Relaxed structures: P-3m1 Sc2C(0001) on R-3m Y2C(0001)

9 cells of Sc2C(0001) on 7 of Y2C(0001), with [1-210] along [41-50]; the film is strained by −4.2% and −4.2% in the plane and +0.7% along its normal. The learned potential PET-MAD placed the film on the substrate, for up to three pairs of terminations. DFT then relaxed up to 6 Å on each side of the interface, with the rest of the substrate held and the rest of the film rigid, and the same atoms of each slab alone.

The interface (41 C, 54 Sc and 28 Y atoms), relaxed in r2SCAN+rVV10:
123
Lattice="-1.8051 9.3795 0 -7.2204 -6.253 0 0 0 40.32" pbc="T T F"
Y -7.203 -4.156 7.277
Y -5.398 -1.03 7.277
Y -1.788 -1.03 7.277
Y -7.203 2.097 7.277
Y -3.593 2.097 7.277
Y -5.398 5.223 7.277
Y -1.788 5.223 7.277
C -7.206 -2.07 8.571
C -3.596 -2.07 8.571
C -5.401 1.056 8.571
C -1.791 1.056 8.571
C -7.206 4.183 8.571
C -3.596 4.183 8.571
C -1.791 7.309 8.571
Y -5.396 -3.114 9.956
Y -7.201 0.013 9.956
Y -3.59 0.013 9.956
Y -9.006 3.139 9.956
Y -5.396 3.139 9.956
Y -1.785 3.139 9.956
Y -3.59 6.266 9.956
Y -7.24 -2.069 13.323
Y -3.636 -2.065 13.322
Y -5.439 1.064 13.32
Y -1.828 1.063 13.329
Y -7.244 4.185 13.327
Y -3.629 4.188 13.326
Y -1.833 7.314 13.321
C -5.429 -3.123 14.669
C -7.239 0.01 14.658
C -3.631 0.011 14.67
C -0.019 0.007 14.677
C -5.426 3.137 14.668
C -1.817 3.139 14.676
C -3.63 6.265 14.668
Y -7.247 -4.153 16.027
Y -5.443 -1.019 16.012
Y -1.834 -1.022 16.018
Y -7.25 2.096 16.014
Y -3.638 2.101 16.021
Y -5.441 5.227 16.011
Y -1.823 5.229 16.015
Sc -0.572 -0.101 19.342
Sc -1.215 3.029 19.345
Sc -5.408 -4.264 19.358
Sc -2.999 -2.196 19.36
Sc -6.022 -1.147 19.369
Sc -3.599 0.909 19.352
Sc -6.591 1.98 19.37
Sc -4.203 4.059 19.362
Sc -1.793 6.165 19.367
C -7.212 -4.615 20.581
C -4.803 -2.534 20.604
C -7.821 -1.495 20.603
C -2.387 -0.462 20.588
C -5.404 0.587 20.609
C -8.406 1.637 20.606
C -3.006 2.666 20.589
C -6.006 3.725 20.608
C -3.598 5.798 20.605
Sc -6.614 -2.882 21.868
Sc -4.197 -0.8 21.872
Sc -7.212 0.242 21.879
Sc -1.794 1.28 21.86
Sc -4.807 2.324 21.874
Sc -7.812 3.376 21.87
Sc -2.404 4.405 21.87
Sc -5.405 5.458 21.873
Sc -2.992 7.537 21.87
Sc -7.174 -4.526 24.914
Sc -4.767 -2.442 24.914
Sc -7.776 -1.4 24.914
Sc -2.361 -0.358 24.914
Sc -5.369 0.685 24.914
Sc -8.377 1.727 24.914
Sc -2.962 2.769 24.914
Sc -5.971 3.811 24.914
Sc -3.564 5.895 24.914
C -6.571 -2.79 26.178
C -4.164 -0.706 26.178
C -7.172 0.337 26.178
C -1.757 1.379 26.178
C -4.765 2.421 26.178
C -7.774 3.463 26.178
C -2.359 4.505 26.178
C -5.367 5.548 26.178
C -2.96 7.632 26.178
Sc -5.367 -4.18 27.437
Sc -2.961 -2.096 27.437
Sc -5.969 -1.054 27.437
Sc -0.554 -0.011 27.437
Sc -3.562 1.031 27.437
Sc -6.571 2.073 27.437
Sc -1.155 3.115 27.437
Sc -4.164 4.157 27.437
Sc -1.757 6.242 27.437
Sc -7.168 -4.521 30.481
Sc -4.761 -2.436 30.481
Sc -7.77 -1.394 30.481
Sc -2.355 -0.352 30.481
Sc -5.363 0.69 30.481
Sc -8.372 1.732 30.481
Sc -2.956 2.774 30.481
Sc -5.965 3.817 30.481
Sc -3.558 5.901 30.481
C -6.566 -2.785 31.768
C -4.159 -0.701 31.768
C -7.167 0.341 31.768
C -1.752 1.383 31.768
C -4.761 2.425 31.768
C -7.769 3.468 31.768
C -2.354 4.51 31.768
C -5.362 5.552 31.768
C -2.956 7.636 31.768
Sc -5.363 -4.175 32.998
Sc -2.956 -2.091 32.998
Sc -5.964 -1.049 32.998
Sc -0.549 -0.006 32.998
Sc -3.558 1.036 32.998
Sc -6.566 2.078 32.998
Sc -1.151 3.12 32.998
Sc -4.159 4.162 32.998
Sc -1.752 6.247 32.998

The strained slab of P-3m1 Sc2C(0001) alone (27 C and 54 Sc atoms), relaxed in r2SCAN+rVV10:
81
Lattice="-1.8051 9.3795 0 -7.2204 -6.253 0 0 0 26.88" pbc="T T F"
Sc -6.439 -2.99 6.636
Sc -4.033 -0.905 6.636
Sc -7.041 0.137 6.636
Sc -1.626 1.179 6.636
Sc -4.634 2.221 6.636
Sc -7.643 3.263 6.636
Sc -2.227 4.306 6.636
Sc -5.236 5.348 6.636
Sc -2.829 7.432 6.636
C -5.237 -4.373 7.811
C -2.83 -2.289 7.811
C -5.838 -1.247 7.811
C -0.423 -0.205 7.811
C -3.431 0.838 7.811
C -6.44 1.88 7.811
C -1.025 2.922 7.811
C -4.033 3.964 7.811
C -1.626 6.048 7.811
Sc -7.044 -4.721 9.134
Sc -4.637 -2.637 9.134
Sc -7.646 -1.594 9.134
Sc -2.231 -0.552 9.134
Sc -5.239 0.49 9.134
Sc -8.248 1.532 9.134
Sc -2.832 2.574 9.134
Sc -5.841 3.616 9.134
Sc -3.434 5.701 9.134
Sc -5.38 -4.228 12.154
Sc -2.973 -2.143 12.154
Sc -5.981 -1.101 12.154
Sc -0.566 -0.059 12.154
Sc -3.575 0.983 12.154
Sc -6.583 2.026 12.154
Sc -1.168 3.068 12.154
Sc -4.176 4.11 12.154
Sc -1.769 6.194 12.154
C -7.183 -4.575 13.418
C -4.776 -2.491 13.418
C -7.785 -1.449 13.418
C -2.369 -0.407 13.418
C -5.378 0.635 13.418
C -8.386 1.678 13.418
C -2.971 2.72 13.418
C -5.979 3.762 13.418
C -3.573 5.846 13.418
Sc -6.581 -2.839 14.677
Sc -4.175 -0.755 14.677
Sc -7.183 0.287 14.677
Sc -1.768 1.33 14.677
Sc -4.776 2.372 14.677
Sc -7.785 3.414 14.677
Sc -2.37 4.456 14.677
Sc -5.378 5.498 14.677
Sc -2.971 7.582 14.677
Sc -5.374 -4.222 17.721
Sc -2.967 -2.138 17.721
Sc -5.975 -1.095 17.721
Sc -0.56 -0.053 17.721
Sc -3.569 0.989 17.721
Sc -6.577 2.031 17.721
Sc -1.162 3.073 17.721
Sc -4.17 4.115 17.721
Sc -1.764 6.2 17.721
C -7.178 -4.571 19.008
C -4.771 -2.487 19.008
C -7.78 -1.444 19.008
C -2.364 -0.402 19.008
C -5.373 0.64 19.008
C -8.381 1.682 19.008
C -2.966 2.724 19.008
C -5.975 3.766 19.008
C -3.568 5.851 19.008
Sc -6.577 -2.834 20.238
Sc -4.17 -0.75 20.238
Sc -7.178 0.292 20.238
Sc -1.763 1.334 20.238
Sc -4.772 2.377 20.238
Sc -7.78 3.419 20.238
Sc -2.365 4.461 20.238
Sc -5.373 5.503 20.238
Sc -2.966 7.588 20.238
